Relaxed structures from a DFT study of these cases:
- an O vacancy near the interface of monoclinic HfO2(001) on amorphous SiO2
- an O vacancy with added 2 H near the interface of monoclinic HfO2(001) on amorphous SiO2

They can include metastable forms and reference structures, such as a clean host or a free molecule. Learned potentials proposed many of the starting structures, and made any amorphous part.

A periodic cell (H2Hf50O177Si39, charge +3, net moment 1 μB), relaxed in r2SCAN:
268
Lattice="11.4649 0 0 0.1224 11.5557 0 0 0 26.6217" pbc="T T T"
O 10.066 2.034 0.07
O 1.189 6.723 0.137
O 7.859 8.863 0.064
O 3.806 10.985 0.071
O 6.375 4.251 0.303
O 9.725 5.385 0.466
O 0.657 9.349 0.495
O 7.283 0.279 0.625
O 5.388 7.105 0.594
Hf 3.518 6.649 0.753
Hf 0.477 2.26 0.928
Hf 9.999 9.067 0.999
Hf 5.431 0.02 1.136
Hf 7.997 4.51 1.272
Hf 8.993 0.759 1.393
Hf 2.511 9.949 1.433
Hf 5.03 3.41 1.454
Hf 0.16 5.592 1.539
Hf 6.801 7.941 1.605
O 1.532 0.514 1.656
O 8.293 2.671 1.918
O 3.763 4.92 1.866
O 5.912 9.716 1.909
O 10.682 7.386 1.981
H 2.32 0.749 2.17
O 0.97 3.734 2.409
O 7.783 6.185 2.415
O 10.17 10.715 2.39
O 5.507 1.565 2.532
O 3.316 8.387 2.486
O 10.838 1.683 2.625
O 8.621 8.676 2.683
O 3.964 11.055 2.698
O 1.712 6.297 2.78
H 2.385 2.591 2.875
O 6.392 4.038 2.88
O 3.337 2.699 3.038
O 10.319 5.084 3.134
O 1.315 9.819 3.174
O 8.092 0.512 3.29
O 5.867 7.538 3.431
Hf 0.194 0.007 3.682
Hf 2.62 4.751 3.742
Hf 9.533 6.992 3.695
Hf 7.238 2.313 3.804
Hf 4.889 9.317 3.751
Hf 10.921 3.352 4.121
Hf 1.784 8.004 4.112
Hf 8.68 10.274 4.129
Hf 4.055 0.992 4.206
Hf 6.365 5.71 4.221
O 1.981 0.774 4.366
O 8.955 3.002 4.54
O 4.373 5.278 4.523
O 11.27 7.567 4.537
O 6.67 9.99 4.489
O 1.365 3.65 5.023
O 10.589 10.58 5.023
O 5.93 1.314 5.122
O 8.271 5.945 5.089
O 3.673 8.264 5.121
O 11.203 1.483 5.296
O 4.405 10.75 5.324
O 6.694 3.782 5.42
O 2.111 6.108 5.375
O 9.002 8.4 5.353
O 3.631 2.13 5.864
O 10.567 4.41 5.893
O 1.39 9.023 5.866
O 8.32 11.287 5.933
O 5.987 6.631 6.033
Hf 1.617 1.75 6.307
Hf 8.561 4.061 6.396
Hf 3.964 6.351 6.417
Hf 10.888 8.62 6.368
Hf 6.332 10.95 6.364
Hf 9.937 0.428 6.751
Hf 5.391 2.771 6.798
Hf 0.807 5.08 6.815
Hf 7.748 7.35 6.826
Hf 3.133 9.654 6.775
O 2.206 11.475 7.026
O 6.775 9.124 7.123
O 9.029 2.249 7.156
O 4.455 4.562 7.184
O 11.379 6.876 7.234
O 10.926 10.278 7.624
O 6.254 1.036 7.698
O 1.689 3.354 7.676
O 8.626 5.654 7.758
O 4.042 7.955 7.754
O 0.141 1.291 7.934
O 4.816 10.51 7.927
O 7.063 3.615 8.026
O 2.486 5.909 8.031
O 9.393 8.191 8.025
O 8.868 0.079 8.522
O 4.296 2.424 8.534
O 2.027 9.294 8.484
O 11.183 4.704 8.592
O 6.705 7.023 8.678
Hf 1.124 11.123 8.902
Hf 7.953 1.87 8.966
Hf 3.366 4.218 9.019
Hf 5.704 8.801 8.983
Hf 10.26 6.518 9.109
Hf 4.734 0.594 9.332
Hf 0.189 2.901 9.405
Hf 9.413 9.822 9.401
Hf 7.131 5.207 9.498
Hf 2.526 7.556 9.499
O 2.738 0.249 9.671
O 7.423 9.533 9.743
O 9.679 2.429 9.889
O 5.13 4.867 9.901
O 0.568 7.076 9.934
O 11.302 10.144 10.197
O 6.627 0.846 10.284
O 2.059 3.185 10.297
O 9.015 5.363 10.39
O 4.475 7.735 10.394
O 0.495 1.001 10.55
O 5.168 10.238 10.526
O 7.377 3.292 10.573
O 2.873 5.615 10.656
O 9.73 7.927 10.718
O 4.347 1.632 11.079
O 2.15 8.829 11.107
O 9.007 10.958 11.145
O 11.29 3.874 11.262
O 6.753 6.109 11.528
Hf 2.341 1.218 11.564
Hf 9.251 3.615 11.642
Hf 7.092 10.473 11.642
Hf 4.739 5.906 11.69
Hf 0.144 8.235 11.741
Hf 6.161 2.197 11.85
Hf 3.898 9.466 11.933
Hf 10.794 11.544 11.864
Hf 1.582 4.603 12.08
O 3.051 11.136 12.338
O 7.552 8.769 12.39
O 5.04 3.864 12.532
Hf 8.423 7.035 12.462
O 1.494 6.87 12.598
O 11.039 9.825 12.699
O 9.675 1.666 12.809
O 7.256 0.665 12.901
O 2.577 2.899 12.863
O 4.041 7.691 13.008
O 7.646 3.067 13.088
O 9.371 4.954 13.107
O 5.477 10.517 13.106
O 0.752 0.669 13.154
O 10.499 7.079 13.196
O 3.307 5.388 13.314
O 4.814 1.598 13.62
Si 4.025 3.106 13.597
Si 2.743 6.888 13.634
Si 8.293 1.698 13.691
O 0.483 4.777 13.675
Si 10.604 5.591 13.979
Si 5.061 0.05 14.283
O 1.636 9.847 14.283
O 8.053 6.934 14.402
Si 0.879 11.318 14.497
O 10.809 11.056 15.006
O 3.904 3.5 15.111
O 2.32 7.43 15.094
O 3.939 11.068 15.112
O 8.253 1.653 15.306
O 6.185 0.236 15.406
O 8.972 9.13 15.496
O 10.416 5.408 15.568
Si 1.628 8.829 15.568
O 1.546 0.434 15.759
Si 8.228 7.702 15.808
O 11.536 8.688 15.959
Si 10.349 9.815 15.97
Si 6.931 1.375 16.271
O 6.053 2.742 16.425
Si 2.933 11.15 16.367
Si 4.663 3.588 16.532
O 6.785 7.906 16.476
O 2.465 9.622 16.719
O 4.831 5.168 16.806
O 9.057 6.948 17.002
Si 10.266 5.886 17.111
O 10.179 10.411 17.441
O 3.471 0.338 17.626
O 3.628 2.98 17.597
O 0.169 6.597 17.598
O 7.214 0.769 17.736
O 4.586 7.696 17.716
Si 6.094 8.303 17.871
Si 4.208 6.132 17.962
O 6.308 9.89 18.002
O 2.624 5.962 18.105
O 10.009 4.715 18.242
Si 3.158 1.708 18.455
O 1.577 1.735 18.746
Si 1.226 6.356 18.791
Si 7.059 11.091 18.783
Si 10.086 10.602 19.028
O 4.929 5.628 19.322
O 6.657 7.625 19.257
O 10.808 0.355 19.432
O 8.508 10.701 19.409
Si 10.714 4.377 19.697
O 0.658 5.177 19.742
O 1.397 7.69 19.675
Si 0.417 1.478 19.85
O 4.046 1.748 19.797
O 10.779 9.345 19.784
O 11.02 2.825 19.976
O 6.033 11.447 19.976
Si 6.122 6.361 20.115
O 7.335 5.34 20.38
Si 0.725 8.918 20.447
O 1.81 10.132 20.448
Si 4.854 0.779 20.799
O 9.791 4.826 20.96
O 1.194 1.016 21.226
Si 8.321 4.913 21.582
O 5.462 6.733 21.576
Si 2.193 11.24 21.573
O 3.803 11.495 21.586
O 5.795 1.606 21.82
O 0.437 8.544 22.014
O 5.292 4.103 22.114
O 7.801 3.495 22.24
Si 6.31 2.927 22.569
Si 5.036 5.603 22.648
O 8.258 6.096 22.732
O 1.711 10.611 23.025
O 3.526 5.632 23.179
Si 0.68 9.384 23.358
O 5.953 5.792 23.984
Si 7.356 6.555 23.991
O 10.759 9.92 23.989
O 6.176 2.565 24.177
O 1.525 4.51 24.161
O 7.075 8.14 24.176
O 9.855 0.787 24.307
O 10.703 3.21 24.377
Si 3.083 4.735 24.447
O 4.377 0.624 24.458
O 1.249 8.399 24.527
O 8.21 10.413 24.502
O 3.706 3.24 24.611
O 10.76 5.743 24.7
Si 9.728 10.826 24.798
Si 4.815 2.12 24.935
Si 0.159 4.412 24.93
Si 10.735 1.808 25.141
Si 4.322 10.706 25.113
Si 7.245 9.353 25.218
O 8.153 6.132 25.355
O 5.82 10.107 25.538
O 0.752 1.471 25.715
Si 9.703 6.352 25.732
O 3.422 5.522 25.81
O 10.163 7.856 26.007
Si 1.308 8.206 26.104
O 9.898 10.827 26.441
O 2.884 8.517 26.548
O 4.902 1.948 26.596
O 0.476 4.122 26.56

A periodic cell (H2Hf50O177Si39, charge +2), relaxed in r2SCAN:
268
Lattice="11.4649 0 0 0.1224 11.5557 0 0 0 26.6217" pbc="T T T"
O 10.569 1.785 0.103
O 0.581 4.069 0.051
O 2.848 8.704 0.085
O 7.898 8.799 0.136
O 1.173 6.774 0.216
O 6.372 4.104 0.296
O 9.702 5.31 0.495
O 0.556 9.338 0.537
O 7.384 0.348 0.626
O 5.407 7.034 0.777
Hf 5.689 11.32 0.907
Hf 3.492 6.81 0.962
Hf 9.972 9.004 0.989
Hf 0.771 2.248 1.239
Hf 7.953 4.482 1.29
Hf 9.146 0.745 1.398
Hf 4.933 3.357 1.512
Hf 0.155 5.595 1.586
Hf 2.341 10.071 1.608
O 3.666 4.896 1.712
Hf 6.851 7.89 1.701
O 1.269 0.343 1.766
O 8.396 2.663 1.843
O 10.648 7.346 2.011
O 6.004 9.691 1.981
O 5.516 1.488 2.329
O 10.158 10.676 2.399
O 0.925 3.776 2.546
O 7.779 6.138 2.484
O 3.297 8.376 2.571
O 3.977 10.992 2.602
O 10.826 1.722 2.731
O 8.636 8.642 2.741
O 6.348 4.007 2.848
O 1.744 6.258 2.796
O 3.507 2.82 3.11
O 10.31 5.086 3.191
O 8.138 0.511 3.263
O 1.257 9.733 3.292
O 5.895 7.545 3.517
Hf 0.214 0.013 3.688
Hf 7.208 2.254 3.737
Hf 2.626 4.599 3.721
Hf 9.528 6.965 3.746
Hf 4.871 9.326 3.769
Hf 3.983 1.058 4.017
Hf 8.685 10.269 4.133
Hf 10.88 3.351 4.179
Hf 6.342 5.681 4.248
Hf 1.801 7.907 4.173
O 1.973 0.75 4.391
O 8.892 3.001 4.532
O 4.346 5.324 4.482
O 6.676 9.987 4.493
O 11.264 7.521 4.577
O 5.878 1.299 5.008
O 10.57 10.555 5.049
O 1.336 3.631 5.09
O 8.252 5.927 5.137
O 3.682 8.231 5.164
O 11.191 1.463 5.331
O 4.375 10.727 5.295
O 6.644 3.763 5.4
O 2.09 6.071 5.409
O 8.989 8.383 5.386
O 3.616 2.078 5.842
O 10.522 4.389 5.948
O 1.387 8.964 5.918
O 8.292 11.307 5.922
O 5.973 6.577 6.075
Hf 1.621 1.725 6.306
Hf 6.293 10.945 6.317
Hf 8.505 4.046 6.396
Hf 3.94 6.339 6.416
Hf 10.877 8.604 6.379
Hf 9.922 0.409 6.742
Hf 5.337 2.742 6.738
Hf 0.792 5.055 6.822
Hf 7.729 7.341 6.834
Hf 3.129 9.644 6.768
O 2.177 11.444 7.039
O 6.74 9.115 7.111
O 9.007 2.234 7.15
O 4.399 4.524 7.154
O 11.35 6.851 7.253
O 6.226 1.037 7.649
O 10.903 10.261 7.644
O 1.671 3.333 7.702
O 8.599 5.637 7.788
O 4.023 7.938 7.773
O 0.123 1.272 7.948
O 4.796 10.505 7.919
O 7.034 3.608 8.01
O 2.466 5.897 8.046
O 9.373 8.177 8.041
O 8.841 0.067 8.519
O 4.272 2.406 8.519
O 2.022 9.285 8.503
O 11.171 4.692 8.622
O 6.69 7.024 8.696
Hf 7.93 1.862 8.936
Hf 1.106 11.102 8.9
Hf 3.342 4.195 9.006
Hf 5.682 8.795 8.971
Hf 10.247 6.503 9.108
Hf 4.713 0.585 9.305
Hf 0.173 2.878 9.396
Hf 9.394 9.816 9.387
Hf 7.114 5.195 9.479
Hf 2.51 7.545 9.491
O 2.721 0.234 9.674
O 7.404 9.528 9.733
O 9.653 2.419 9.883
O 5.108 4.866 9.877
O 0.549 7.077 9.941
O 11.279 10.125 10.207
O 6.602 0.834 10.257
O 2.039 3.167 10.301
O 8.989 5.369 10.418
O 4.452 7.724 10.401
O 0.476 0.983 10.549
O 5.146 10.225 10.518
O 7.354 3.281 10.553
O 2.85 5.596 10.651
O 9.708 7.918 10.726
O 4.327 1.62 11.066
O 2.13 8.831 11.114
O 8.98 10.95 11.139
O 11.269 3.851 11.27
O 6.728 6.093 11.522
Hf 2.323 1.202 11.55
Hf 9.232 3.607 11.627
Hf 7.072 10.453 11.626
Hf 4.718 5.901 11.667
Hf 0.127 8.24 11.736
Hf 6.14 2.185 11.819
Hf 10.764 11.534 11.849
Hf 3.877 9.457 11.926
Hf 1.562 4.588 12.062
Hf 8.419 7.014 12.407
O 7.532 8.745 12.37
O 3.043 11.133 12.355
O 5.016 3.845 12.505
O 1.478 6.869 12.588
O 11.004 9.826 12.71
O 9.649 1.654 12.809
O 7.226 0.66 12.888
O 2.547 2.883 12.851
O 4.024 7.691 13.013
O 0.717 0.653 13.141
O 7.616 3.064 13.066
O 9.366 4.925 13.112
O 5.47 10.5 13.1
O 10.491 7.062 13.178
O 3.294 5.381 13.296
O 4.779 1.581 13.608
Si 4.001 3.09 13.564
Si 2.727 6.877 13.619
Si 8.26 1.698 13.672
O 0.483 4.774 13.676
Si 10.596 5.581 13.967
Si 5.037 0.035 14.264
O 1.606 9.822 14.267
O 8.066 6.913 14.364
Si 0.846 11.294 14.472
O 10.792 11.042 15.033
O 3.876 3.503 15.072
O 2.301 7.407 15.087
O 3.934 11.009 15.099
O 8.212 1.677 15.291
O 6.146 0.255 15.4
Si 1.596 8.801 15.547
O 8.945 9.127 15.493
O 10.416 5.41 15.564
O 1.537 0.423 15.712
Si 8.213 7.684 15.762
O 11.503 8.649 15.93
Si 10.33 9.788 15.973
Si 6.89 1.401 16.251
Si 2.903 11.122 16.325
O 5.999 2.757 16.43
O 6.749 7.878 16.391
Si 4.602 3.596 16.502
O 2.416 9.606 16.703
O 4.768 5.176 16.776
O 9.022 6.939 16.981
Si 10.244 5.891 17.1
O 3.531 2.99 17.535
O 10.184 10.342 17.466
O 3.416 0.334 17.582
O 0.136 6.611 17.609
O 4.554 7.733 17.638
O 7.194 0.806 17.721
Si 6.062 8.345 17.761
O 6.296 9.933 17.837
Si 4.186 6.172 17.922
O 2.607 6.008 18.117
O 9.989 4.722 18.237
Si 3.061 1.708 18.378
O 1.482 1.724 18.686
Si 7.014 11.091 18.71
Si 1.198 6.373 18.796
Si 10.04 10.586 19.042
O 6.639 7.739 19.17
O 4.96 5.703 19.265
O 10.728 0.367 19.431
O 8.447 10.685 19.37
O 3.947 1.744 19.714
Si 10.696 4.391 19.691
O 0.655 5.164 19.724
O 1.341 7.698 19.695
Si 0.357 1.477 19.831
O 10.735 9.368 19.863
O 5.923 11.377 19.87
O 10.976 2.835 19.984
Si 6.135 6.479 20.042
O 7.378 5.5 20.319
Si 0.697 8.927 20.49
O 1.793 10.134 20.451
Si 4.8 0.784 20.678
O 9.792 4.883 20.953
O 1.16 1.019 21.193
O 5.83 1.716 21.504
Si 8.319 5.055 21.55
O 5.476 6.856 21.496
O 3.662 0.001 21.571
Si 2.175 11.255 21.568
O 5.158 4.208 21.936
O 7.709 3.642 22.149
O 0.454 8.539 22.059
Si 6.212 3.036 22.312
Si 5.019 5.712 22.538
O 8.275 6.227 22.708
O 1.7 10.626 23.014
O 3.533 5.86 23.107
Si 0.675 9.403 23.4
O 5.987 5.759 23.846
O 5.964 2.539 23.866
Si 7.348 6.59 24
O 10.716 9.922 23.969
O 1.696 4.676 24.343
O 6.963 8.128 24.322
O 9.824 0.776 24.385
O 11.202 2.97 24.43
O 8.146 10.366 24.541
O 3.449 1.47 24.563
Si 3.178 5.246 24.559
O 1.267 8.472 24.598
O 10.729 5.503 24.748
Si 4.673 2.503 24.789
Si 9.663 10.786 24.812
O 4.074 3.952 25.043
Si 11.001 1.552 25.128
Si 0.327 4.337 25.054
O 0.967 0.754 25.246
O 8.15 6.049 25.315
Si 7.157 9.368 25.354
Si 9.7 6.238 25.738
O 3.404 6.304 25.701
H 3.626 10.655 25.77
Si 2.446 1.192 25.856
O 5.835 10.163 25.854
O 10.152 7.744 25.997
Si 1.336 8.258 26.183
O 5.288 1.9 26.284
H 6.253 2.066 26.284
O 9.867 10.765 26.442
O 3.361 11.289 26.47

A periodic cell (H2Hf50O177Si39, charge +2), relaxed in r2SCAN:
268
Lattice="11.4649 0 0 0.1224 11.5557 0 0 0 26.6217" pbc="T T T"
O 0.533 4.095 0.031
O 10.562 1.786 0.062
O 2.841 8.667 0.097
O 7.876 8.814 0.098
O 6.426 4.157 0.223
O 1.124 6.787 0.2
O 9.723 5.367 0.466
O 0.558 9.368 0.532
O 7.393 0.321 0.701
O 5.379 7.013 0.81
Hf 5.676 11.429 0.805
Hf 3.465 6.788 0.995
Hf 9.964 9.048 0.966
Hf 0.75 2.286 1.175
Hf 5.031 3.365 1.329
Hf 7.984 4.524 1.265
Hf 9.16 0.782 1.391
Hf 0.13 5.621 1.559
Hf 2.346 10.109 1.572
Hf 6.83 7.941 1.659
O 1.259 0.381 1.76
O 8.416 2.702 1.827
O 3.7 4.828 1.754
O 5.943 9.712 1.921
O 10.642 7.388 1.996
O 10.171 10.711 2.382
O 5.501 1.612 2.462
O 0.91 3.828 2.517
O 7.799 6.19 2.453
O 3.298 8.418 2.573
O 3.982 11.049 2.565
O 10.828 1.759 2.715
O 1.784 6.308 2.746
O 8.622 8.693 2.714
O 6.395 4.056 2.792
O 3.195 2.662 3.059
O 10.3 5.124 3.177
O 8.18 0.568 3.288
O 1.269 9.779 3.28
H 2.373 2.203 3.354
O 5.909 7.57 3.509
Hf 0.222 0.049 3.663
Hf 7.218 2.307 3.72
Hf 2.614 4.691 3.701
Hf 9.521 7.009 3.716
Hf 4.89 9.334 3.719
Hf 4.116 0.975 4.063
Hf 8.697 10.308 4.108
Hf 10.885 3.386 4.151
Hf 6.366 5.696 4.201
Hf 1.807 7.968 4.156
O 2.001 0.806 4.359
O 8.914 3.046 4.519
O 4.364 5.297 4.456
O 6.683 10.039 4.461
O 11.276 7.55 4.551
O 10.585 10.581 5.031
O 5.952 1.297 5.052
O 1.359 3.654 5.057
O 8.259 5.944 5.113
O 3.696 8.257 5.155
O 11.219 1.489 5.32
O 4.39 10.756 5.262
O 6.654 3.779 5.372
O 2.107 6.091 5.365
O 8.995 8.401 5.363
O 3.66 2.105 5.798
O 10.543 4.409 5.936
O 1.398 8.989 5.907
O 8.321 11.287 5.94
O 5.984 6.583 6.048
Hf 1.649 1.747 6.289
Hf 6.336 10.951 6.318
Hf 8.525 4.06 6.375
Hf 3.963 6.352 6.394
Hf 10.883 8.621 6.357
Hf 9.951 0.425 6.726
Hf 5.368 2.759 6.74
Hf 0.807 5.075 6.805
Hf 7.741 7.344 6.809
Hf 3.145 9.653 6.761
O 2.206 11.466 7.014
O 9.018 2.244 7.13
O 4.421 4.54 7.144
O 6.751 9.113 7.091
O 11.367 6.869 7.233
O 10.926 10.275 7.628
O 6.246 1.042 7.659
O 1.693 3.351 7.678
O 8.617 5.649 7.768
O 4.04 7.943 7.759
O 0.147 1.287 7.935
O 4.814 10.513 7.897
O 7.051 3.62 7.994
O 2.482 5.91 8.02
O 9.386 8.191 8.021
O 8.874 0.083 8.515
O 4.282 2.413 8.501
O 2.045 9.3 8.488
O 11.194 4.706 8.605
O 6.705 7.029 8.678
Hf 7.95 1.869 8.926
Hf 1.122 11.117 8.886
Hf 3.358 4.208 8.989
Hf 5.699 8.799 8.956
Hf 10.26 6.516 9.091
Hf 4.731 0.593 9.294
Hf 0.189 2.892 9.384
Hf 9.413 9.826 9.374
Hf 7.132 5.204 9.468
Hf 2.525 7.552 9.478
O 2.737 0.246 9.658
O 7.42 9.539 9.714
O 9.672 2.433 9.869
O 5.126 4.871 9.867
O 0.564 7.087 9.922
O 11.299 10.137 10.192
O 6.621 0.841 10.251
O 2.056 3.178 10.286
O 9.008 5.37 10.397
O 4.47 7.731 10.387
O 0.493 0.994 10.54
O 7.37 3.288 10.542
O 5.16 10.233 10.501
O 2.865 5.606 10.634
O 9.725 7.922 10.713
O 4.344 1.627 11.052
O 2.144 8.829 11.1
O 8.998 10.953 11.13
O 11.285 3.86 11.258
Hf 2.341 1.209 11.539
O 6.746 6.101 11.512
Hf 9.247 3.615 11.618
Hf 7.086 10.463 11.612
Hf 4.734 5.904 11.655
Hf 0.14 8.238 11.725
Hf 6.157 2.191 11.811
Hf 10.783 11.539 11.842
Hf 3.892 9.46 11.91
Hf 1.577 4.596 12.054
O 3.05 11.134 12.333
Hf 8.429 7.024 12.417
O 7.547 8.756 12.36
O 5.032 3.852 12.496
O 1.491 6.865 12.573
O 11.02 9.825 12.692
O 9.664 1.658 12.797
O 2.565 2.889 12.842
O 7.241 0.662 12.875
O 4.035 7.693 12.998
O 0.731 0.651 13.142
O 7.633 3.066 13.058
O 9.377 4.934 13.104
O 5.476 10.504 13.084
O 10.501 7.068 13.18
O 3.309 5.383 13.283
O 4.796 1.586 13.595
Si 4.019 3.096 13.558
Si 2.74 6.878 13.607
Si 8.275 1.697 13.664
O 0.493 4.777 13.666
Si 10.608 5.583 13.967
Si 5.044 0.038 14.253
O 1.615 9.818 14.26
O 8.063 6.925 14.368
Si 0.854 11.289 14.473
O 10.794 11.028 15.017
O 3.902 3.508 15.067
O 2.31 7.402 15.074
O 3.933 11.034 15.086
O 8.223 1.665 15.282
O 6.162 0.236 15.383
Si 1.609 8.796 15.54
O 8.948 9.118 15.518
O 10.425 5.402 15.562
O 1.533 0.409 15.725
Si 8.211 7.676 15.781
O 11.517 8.645 15.929
Si 10.341 9.782 15.975
Si 6.905 1.375 16.245
Si 2.914 11.118 16.328
O 6.014 2.732 16.428
O 6.752 7.853 16.427
Si 4.619 3.576 16.506
O 2.442 9.594 16.691
O 4.779 5.153 16.8
O 9.025 6.917 16.986
Si 10.247 5.872 17.106
O 3.546 2.958 17.527
O 10.214 10.356 17.46
O 3.434 0.312 17.592
O 0.134 6.598 17.617
O 7.206 0.761 17.704
O 4.553 7.691 17.677
Si 6.066 8.292 17.811
Si 4.172 6.131 17.949
O 6.304 9.879 17.901
O 2.59 5.965 18.125
O 9.987 4.703 18.244
Si 3.097 1.687 18.399
O 1.52 1.705 18.712
Si 7.034 11.066 18.724
Si 1.189 6.357 18.811
Si 10.065 10.578 19.04
O 6.629 7.65 19.212
O 4.915 5.644 19.301
O 10.754 0.353 19.442
O 8.474 10.669 19.37
O 4.004 1.739 19.722
Si 10.677 4.371 19.709
O 1.361 7.687 19.698
Si 0.382 1.464 19.845
O 0.618 5.177 19.76
O 10.75 9.347 19.844
O 5.969 11.39 19.891
O 10.998 2.82 19.983
Si 6.102 6.395 20.085
O 7.321 5.385 20.359
O 1.797 10.128 20.442
Si 0.709 8.916 20.488
Si 4.832 0.775 20.71
O 9.745 4.813 20.971
O 1.177 1.006 21.211
O 5.447 6.771 21.541
O 5.835 1.661 21.609
Si 8.278 4.982 21.594
Si 2.195 11.238 21.565
O 3.801 11.526 21.555
O 5.145 4.127 22.045
O 0.449 8.54 22.057
O 7.688 3.595 22.269
Si 6.196 2.963 22.463
Si 5.007 5.641 22.608
O 8.241 6.206 22.702
O 1.741 10.596 23.007
O 3.531 5.783 23.194
Si 0.675 9.414 23.392
O 5.985 5.729 23.908
O 10.724 9.976 23.939
O 5.933 2.461 24.008
Si 7.33 6.59 24
O 6.911 8.126 24.307
O 9.708 0.81 24.358
O 11.052 3.039 24.413
O 1.709 4.548 24.36
O 3.383 1.47 24.527
O 8.139 10.342 24.492
Si 3.179 5.139 24.636
O 1.254 8.489 24.6
O 10.777 5.588 24.721
Si 9.639 10.807 24.777
O 0.856 0.761 25.03
Si 4.654 2.396 24.966
Si 0.293 4.351 25.029
Si 10.915 1.585 25.053
O 4.083 3.889 25.207
O 8.175 6.095 25.306
Si 7.135 9.38 25.317
Si 2.296 1.18 25.744
Si 9.725 6.299 25.705
H 3.434 10.627 25.679
O 3.349 6.225 25.766
O 5.834 10.22 25.816
O 10.155 7.809 25.97
Si 1.322 8.27 26.182
O 9.846 10.787 26.41
O 3.14 11.246 26.374
O 4.996 1.818 26.49
